Relaxed structures from a DFT study of MoH2Cp2 adsorbed on Mo(110) precovered with 6.8 O per nm²

They can include metastable forms and reference structures, such as a clean host or a free molecule. Learned potentials proposed many of the starting structures, and made any amorphous part.

A slab (C10H12Mo101O12), relaxed in rev-vdW-DF2 with the first 50 atoms held:
135
Lattice="13.6343 0 0 -4.5448 12.8545 0 0 0 25" pbc="T T F"
Mo 0 0 6
Mo 2.727 0 6
Mo 5.454 0 6
Mo 8.181 0 6
Mo 10.907 0 6
Mo -0.909 2.571 6
Mo 1.818 2.571 6
Mo 4.545 2.571 6
Mo 7.272 2.571 6
Mo 9.998 2.571 6
Mo -1.818 5.142 6
Mo 0.909 5.142 6
Mo 3.636 5.142 6
Mo 6.363 5.142 6
Mo 9.089 5.142 6
Mo -2.727 7.713 6
Mo 0 7.713 6
Mo 2.727 7.713 6
Mo 5.454 7.713 6
Mo 8.181 7.713 6
Mo -3.636 10.284 6
Mo -0.909 10.284 6
Mo 1.818 10.284 6
Mo 4.545 10.284 6
Mo 7.272 10.284 6
Mo 0.909 1.286 8.226
Mo 3.636 1.286 8.226
Mo 6.363 1.286 8.226
Mo 9.089 1.286 8.226
Mo 11.816 1.286 8.226
Mo 0 3.856 8.226
Mo 2.727 3.856 8.226
Mo 5.454 3.856 8.226
Mo 8.181 3.856 8.226
Mo 10.907 3.856 8.226
Mo -0.909 6.427 8.226
Mo 1.818 6.427 8.226
Mo 4.545 6.427 8.226
Mo 7.272 6.427 8.226
Mo 9.999 6.427 8.226
Mo -1.818 8.998 8.226
Mo 0.909 8.998 8.226
Mo 3.636 8.998 8.226
Mo 6.363 8.998 8.226
Mo 9.089 8.998 8.226
Mo -2.727 11.569 8.226
Mo 0 11.569 8.226
Mo 2.727 11.569 8.226
Mo 5.454 11.569 8.226
Mo 8.181 11.569 8.226
Mo -0.903 2.566 10.446
Mo 6.396 5.124 10.431
Mo 0.893 5.17 10.425
Mo 3.656 5.156 10.424
Mo -3.611 10.261 10.404
Mo -0.895 10.289 10.444
Mo -4.528 12.826 10.443
Mo 3.644 12.845 10.44
Mo 2.716 0.024 10.476
Mo 5.408 0.021 10.482
Mo 10.921 0 10.454
Mo 7.272 2.541 10.486
Mo 1.838 2.562 10.457
Mo 4.543 2.57 10.481
Mo 9.998 2.557 10.494
Mo 9.089 5.125 10.492
Mo 11.791 5.144 10.451
Mo -2.708 7.703 10.483
Mo 0.003 7.708 10.46
Mo 2.711 7.73 10.492
Mo 5.426 7.721 10.457
Mo 8.185 7.708 10.484
Mo 1.82 10.3 10.485
Mo 4.512 10.317 10.456
Mo 7.25 10.291 10.454
Mo 0.036 3.858 12.51
Mo 9.113 1.29 12.639
Mo 2.685 3.866 12.563
Mo 5.383 3.903 12.609
Mo 1.871 6.442 12.648
Mo 4.588 6.351 12.569
Mo -1.901 8.956 12.64
Mo 6.306 8.991 12.559
Mo -2.755 11.489 12.618
Mo 8.226 11.497 12.56
Mo -0.07 11.589 12.623
Mo 11.896 1.216 12.669
Mo 0.891 1.252 12.704
Mo 6.426 1.306 12.689
Mo -0.831 6.362 12.748
Mo 10.06 6.362 12.701
Mo 7.238 6.454 12.683
Mo 0.807 9.037 12.675
Mo 9.038 8.978 12.659
Mo 2.667 11.61 12.654
Mo 11.006 3.792 12.753
Mo 8.174 3.953 12.767
Mo 3.769 8.979 12.821
Mo 5.431 11.596 12.753
Mo 3.656 1.38 13.006
O 7.833 2.281 13.835
O 3.327 7.311 13.842
O 7.575 8.133 13.83
O 1.276 10.635 13.826
O 6.948 12.387 13.836
O 10.558 2.164 13.852
O 5.21 2.362 13.918
O 11.425 5.412 13.906
O 8.556 5.54 13.905
O 0.51 7.384 13.875
O 10.39 8.091 13.87
O 4.015 10.66 13.875
H -3.599 11.951 14.245
H -0.316 12.696 14.228
C 1.078 2.922 14.333
C 2.566 2.852 14.58
H 0.546 3.895 14.574
C 0.459 1.727 14.926
H 3.101 3.743 14.961
Mo -1.91 12.23 14.965
H -0.732 9.296 15.128
H -0.577 1.772 15.271
C 2.774 1.653 15.454
C -1.155 10.095 15.734
C 1.475 1.079 15.778
H -3.321 9.567 15.814
C -2.51 10.214 16.139
H 3.581 1.726 16.185
H 0.667 11.288 16.264
C -0.402 11.13 16.375
H 1.202 0.874 16.815
C -2.607 11.315 17.03
C -1.301 11.875 17.187
H -3.517 11.65 17.52
H -1.041 12.731 17.806

A slab (C10H12Mo101O12), relaxed in rev-vdW-DF2 with the first 50 atoms held:
135
Lattice="13.6343 0 0 -4.5448 12.8545 0 0 0 25" pbc="T T F"
Mo 0 0 6
Mo 2.727 0 6
Mo 5.454 0 6
Mo 8.181 0 6
Mo 10.907 0 6
Mo -0.909 2.571 6
Mo 1.818 2.571 6
Mo 4.545 2.571 6
Mo 7.272 2.571 6
Mo 9.998 2.571 6
Mo -1.818 5.142 6
Mo 0.909 5.142 6
Mo 3.636 5.142 6
Mo 6.363 5.142 6
Mo 9.089 5.142 6
Mo -2.727 7.713 6
Mo 0 7.713 6
Mo 2.727 7.713 6
Mo 5.454 7.713 6
Mo 8.181 7.713 6
Mo -3.636 10.284 6
Mo -0.909 10.284 6
Mo 1.818 10.284 6
Mo 4.545 10.284 6
Mo 7.272 10.284 6
Mo 0.909 1.286 8.226
Mo 3.636 1.286 8.226
Mo 6.363 1.286 8.226
Mo 9.089 1.286 8.226
Mo 11.816 1.286 8.226
Mo 0 3.856 8.226
Mo 2.727 3.856 8.226
Mo 5.454 3.856 8.226
Mo 8.181 3.856 8.226
Mo 10.907 3.856 8.226
Mo -0.909 6.427 8.226
Mo 1.818 6.427 8.226
Mo 4.545 6.427 8.226
Mo 7.272 6.427 8.226
Mo 9.999 6.427 8.226
Mo -1.818 8.998 8.226
Mo 0.909 8.998 8.226
Mo 3.636 8.998 8.226
Mo 6.363 8.998 8.226
Mo 9.089 8.998 8.226
Mo -2.727 11.569 8.226
Mo 0 11.569 8.226
Mo 2.727 11.569 8.226
Mo 5.454 11.569 8.226
Mo 8.181 11.569 8.226
Mo 10.893 0 10.441
Mo 4.568 2.548 10.412
Mo 7.28 2.573 10.41
Mo -3.614 10.256 10.399
Mo -0.901 10.288 10.436
Mo 4.49 10.318 10.443
Mo 3.64 12.845 10.437
Mo 5.436 -0.001 10.472
Mo 1.836 2.559 10.508
Mo 10.004 2.551 10.467
Mo 12.714 2.576 10.47
Mo -1.815 5.138 10.479
Mo 3.641 5.139 10.472
Mo 6.383 5.121 10.475
Mo 9.102 5.135 10.483
Mo 0.895 5.155 10.463
Mo -2.713 7.706 10.486
Mo 0.014 7.723 10.471
Mo 2.706 7.731 10.453
Mo 5.426 7.722 10.472
Mo 8.185 7.709 10.479
Mo 1.807 10.293 10.468
Mo 7.241 10.299 10.451
Mo -1.777 12.846 10.488
Mo 9.087 12.85 10.452
Mo 6.378 1.324 12.535
Mo 8.203 11.53 12.55
Mo 0.985 1.213 12.631
Mo 9.099 1.368 12.577
Mo 2.837 3.797 12.588
Mo 8.247 3.918 12.615
Mo 4.541 6.456 12.593
Mo 0.792 8.987 12.612
Mo 6.308 9.032 12.558
Mo -2.791 11.51 12.58
Mo 11.88 1.287 12.707
Mo 0.037 3.829 12.71
Mo 5.482 3.903 12.656
Mo 10.986 3.873 12.742
Mo -0.893 6.378 12.724
Mo 1.84 6.386 12.732
Mo 10.028 6.386 12.731
Mo 7.242 6.47 12.745
Mo -1.947 8.954 12.661
Mo 3.572 9.022 12.726
Mo 9.002 8.995 12.651
Mo 2.625 11.624 12.693
Mo 5.44 11.584 12.737
Mo 3.737 1.32 12.845
Mo -0.016 11.502 12.757
O 6.925 12.422 13.835
O -0.289 2.17 13.874
O 10.425 2.259 13.85
O 1.533 4.651 13.854
O 8.556 5.445 13.889
O 11.407 5.447 13.944
O 5.793 5.476 13.87
O 0.428 7.413 13.861
O 3.268 7.38 13.864
O 10.336 8.118 13.893
O 7.545 8.179 13.86
O 4.048 10.659 13.876
H -1.652 10.913 14.005
H 2.24 1.446 14.177
C 6.755 0.287 14.558
C 5.706 1.363 14.66
C 1.49 11.841 14.699
Mo -2.043 12.592 14.82
H 7.702 0.429 15.094
H 6.016 2.308 15.122
H 2.01 11.023 15.207
C 4.497 0.744 15.31
C 0.149 12.152 15.314
H 9.262 10.587 15.426
H 13.152 0.358 15.452
C -3.812 11.387 15.906
C -4.158 12.764 15.922
H 4.163 1.288 16.198
H -0.034 11.538 16.198
C 1.359 0.603 16.705
C -2.618 11.221 16.669
H -2.103 10.279 16.844
H 1.366 1.672 16.904
C -2.246 12.499 17.175
H -1.377 12.71 17.794

A slab (C10H12Mo101O12), relaxed in rev-vdW-DF2 with the first 50 atoms held:
135
Lattice="13.6343 0 0 -4.5448 12.8545 0 0 0 25" pbc="T T F"
Mo 0 0 6
Mo 2.727 0 6
Mo 5.454 0 6
Mo 8.181 0 6
Mo 10.907 0 6
Mo -0.909 2.571 6
Mo 1.818 2.571 6
Mo 4.545 2.571 6
Mo 7.272 2.571 6
Mo 9.998 2.571 6
Mo -1.818 5.142 6
Mo 0.909 5.142 6
Mo 3.636 5.142 6
Mo 6.363 5.142 6
Mo 9.089 5.142 6
Mo -2.727 7.713 6
Mo 0 7.713 6
Mo 2.727 7.713 6
Mo 5.454 7.713 6
Mo 8.181 7.713 6
Mo -3.636 10.284 6
Mo -0.909 10.284 6
Mo 1.818 10.284 6
Mo 4.545 10.284 6
Mo 7.272 10.284 6
Mo 0.909 1.286 8.226
Mo 3.636 1.286 8.226
Mo 6.363 1.286 8.226
Mo 9.089 1.286 8.226
Mo 11.816 1.286 8.226
Mo 0 3.856 8.226
Mo 2.727 3.856 8.226
Mo 5.454 3.856 8.226
Mo 8.181 3.856 8.226
Mo 10.907 3.856 8.226
Mo -0.909 6.427 8.226
Mo 1.818 6.427 8.226
Mo 4.545 6.427 8.226
Mo 7.272 6.427 8.226
Mo 9.999 6.427 8.226
Mo -1.818 8.998 8.226
Mo 0.909 8.998 8.226
Mo 3.636 8.998 8.226
Mo 6.363 8.998 8.226
Mo 9.089 8.998 8.226
Mo -2.727 11.569 8.226
Mo 0 11.569 8.226
Mo 2.727 11.569 8.226
Mo 5.454 11.569 8.226
Mo 8.181 11.569 8.226
Mo 6.394 5.132 10.444
Mo 11.78 5.139 10.448
Mo 0.887 5.168 10.427
Mo 3.647 5.151 10.425
Mo -3.612 10.268 10.399
Mo -0.9 10.289 10.443
Mo -4.532 12.83 10.444
Mo 3.644 12.852 10.443
Mo 2.709 0.026 10.472
Mo 5.407 0.025 10.485
Mo -0.908 2.572 10.451
Mo 1.835 2.565 10.459
Mo 4.531 2.566 10.478
Mo 7.266 2.561 10.51
Mo 10.009 2.553 10.474
Mo 9.086 5.138 10.466
Mo -2.716 7.7 10.495
Mo 0.002 7.704 10.463
Mo 2.719 7.722 10.496
Mo 5.449 7.716 10.472
Mo 8.18 7.729 10.456
Mo 1.819 10.3 10.481
Mo 4.513 10.315 10.46
Mo 7.249 10.294 10.457
Mo 6.375 12.853 10.452
Mo 0.018 3.873 12.504
Mo 9.106 1.288 12.643
Mo 2.688 3.88 12.569
Mo 4.532 6.401 12.553
Mo 10.015 6.369 12.647
Mo -1.894 8.982 12.645
Mo 6.323 8.972 12.56
Mo 9.033 8.979 12.645
Mo -2.767 11.491 12.619
Mo 8.222 11.506 12.559
Mo -0.075 11.591 12.618
Mo 11.88 1.234 12.663
Mo 0.878 1.266 12.693
Mo 6.407 1.304 12.695
Mo 5.347 3.918 12.675
Mo 8.179 3.914 12.666
Mo -0.835 6.38 12.748
Mo 1.843 6.456 12.655
Mo 0.817 9.057 12.67
Mo 2.674 11.616 12.659
Mo 10.916 3.826 12.763
Mo 7.254 6.406 12.757
Mo 3.741 8.988 12.804
Mo 5.434 11.585 12.755
Mo 3.65 1.391 12.989
O 7.836 2.251 13.825
O 7.617 8.078 13.839
O 10.385 8.054 13.83
O 1.279 10.653 13.829
O 6.943 12.399 13.831
O 10.543 2.169 13.857
O 5.178 2.322 13.948
O 6.78 4.808 13.874
O 11.392 5.459 13.878
O 3.29 7.327 13.85
O 0.484 7.408 13.88
O 4.026 10.651 13.877
H -0.35 12.705 14.212
C 1.039 2.916 14.328
H -3.619 11.908 14.255
C 2.527 2.845 14.582
H 0.51 3.891 14.567
C 0.418 1.721 14.915
H 3.052 3.739 14.973
Mo -1.934 12.231 14.963
H -0.698 9.324 15.124
H -0.621 1.761 15.25
C 2.728 1.649 15.461
C -1.138 10.115 15.73
C 1.429 1.07 15.771
H -3.293 9.545 15.805
C -2.494 10.207 16.134
H 3.529 1.726 16.2
H 0.661 11.344 16.262
C -0.406 11.164 16.373
H 1.146 0.853 16.803
C -2.615 11.304 17.027
C -1.32 11.888 17.187
H -3.532 11.621 17.515
H -1.077 12.748 17.807

A slab (C10H12Mo101O12), relaxed in rev-vdW-DF2 with the first 50 atoms held:
135
Lattice="13.6343 0 0 -4.5448 12.8545 0 0 0 25" pbc="T T F"
Mo 0 0 6
Mo 2.727 0 6
Mo 5.454 0 6
Mo 8.181 0 6
Mo 10.907 0 6
Mo -0.909 2.571 6
Mo 1.818 2.571 6
Mo 4.545 2.571 6
Mo 7.272 2.571 6
Mo 9.998 2.571 6
Mo -1.818 5.142 6
Mo 0.909 5.142 6
Mo 3.636 5.142 6
Mo 6.363 5.142 6
Mo 9.089 5.142 6
Mo -2.727 7.713 6
Mo 0 7.713 6
Mo 2.727 7.713 6
Mo 5.454 7.713 6
Mo 8.181 7.713 6
Mo -3.636 10.284 6
Mo -0.909 10.284 6
Mo 1.818 10.284 6
Mo 4.545 10.284 6
Mo 7.272 10.284 6
Mo 0.909 1.286 8.226
Mo 3.636 1.286 8.226
Mo 6.363 1.286 8.226
Mo 9.089 1.286 8.226
Mo 11.816 1.286 8.226
Mo 0 3.856 8.226
Mo 2.727 3.856 8.226
Mo 5.454 3.856 8.226
Mo 8.181 3.856 8.226
Mo 10.907 3.856 8.226
Mo -0.909 6.427 8.226
Mo 1.818 6.427 8.226
Mo 4.545 6.427 8.226
Mo 7.272 6.427 8.226
Mo 9.999 6.427 8.226
Mo -1.818 8.998 8.226
Mo 0.909 8.998 8.226
Mo 3.636 8.998 8.226
Mo 6.363 8.998 8.226
Mo 9.089 8.998 8.226
Mo -2.727 11.569 8.226
Mo 0 11.569 8.226
Mo 2.727 11.569 8.226
Mo 5.454 11.569 8.226
Mo 8.181 11.569 8.226
Mo -0.898 2.561 10.45
Mo 0.893 5.166 10.421
Mo 3.662 5.151 10.44
Mo -3.605 10.262 10.406
Mo -0.904 10.303 10.424
Mo 4.513 10.305 10.434
Mo -4.521 12.821 10.443
Mo 2.727 0.013 10.492
Mo 5.402 0.029 10.467
Mo 1.849 2.555 10.459
Mo 4.548 2.555 10.477
Mo 7.26 2.55 10.494
Mo 10.002 2.557 10.488
Mo 6.393 5.129 10.469
Mo 9.091 5.133 10.488
Mo 11.798 5.148 10.453
Mo -2.713 7.705 10.483
Mo -0.005 7.722 10.461
Mo 2.708 7.722 10.463
Mo 5.432 7.721 10.465
Mo 8.196 7.714 10.475
Mo 1.822 10.296 10.455
Mo 7.252 10.289 10.457
Mo 3.636 12.837 10.455
Mo 6.381 12.849 10.455
Mo 0.046 3.853 12.515
Mo 9.141 1.278 12.637
Mo 2.695 3.871 12.556
Mo 4.53 6.445 12.572
Mo -1.929 8.952 12.65
Mo 0.772 9.036 12.585
Mo 6.312 9.01 12.552
Mo -2.733 11.477 12.627
Mo 0.011 11.546 12.613
Mo 8.248 11.498 12.563
Mo 2.644 11.608 12.56
Mo 0.913 1.248 12.703
Mo 11.922 1.213 12.671
Mo 6.416 1.323 12.691
Mo 11.003 3.781 12.742
Mo 5.422 3.925 12.696
Mo 8.232 3.9 12.749
Mo 10.02 6.334 12.709
Mo 1.858 6.442 12.656
Mo 7.228 6.434 12.739
Mo 9.025 8.961 12.653
Mo -0.86 6.332 12.76
Mo 3.621 9.016 12.756
Mo 5.45 11.594 12.784
Mo 3.682 1.406 13.042
O 7.867 2.244 13.843
O 0.459 7.423 13.839
O 7.554 8.159 13.844
O 3.978 10.706 13.836
O 6.963 12.381 13.842
O 10.59 2.146 13.858
O 11.407 5.397 13.914
O 5.753 5.528 13.906
O 8.563 5.481 13.926
O 3.232 7.389 13.856
O 10.375 8.071 13.873
O 5.239 2.342 13.973
H -0.207 12.644 14.209
C 1.111 2.909 14.342
H -3.507 11.915 14.289
C 2.602 2.866 14.584
H 0.563 3.871 14.584
C 0.516 1.7 14.927
H 3.123 3.755 14.986
Mo -1.812 12.211 14.958
H -0.462 9.364 15.208
H -0.516 1.728 15.286
C 2.841 1.647 15.425
H -3.095 9.466 15.747
C 1.55 1.053 15.758
C -0.964 10.127 15.798
C -2.347 10.165 16.112
H 3.652 1.726 16.152
H 0.745 11.437 16.446
C -0.318 11.206 16.48
H 1.289 0.849 16.799
C -2.568 11.268 16.982
C -1.309 11.903 17.22
H -3.526 11.554 17.407
H -1.14 12.778 17.844
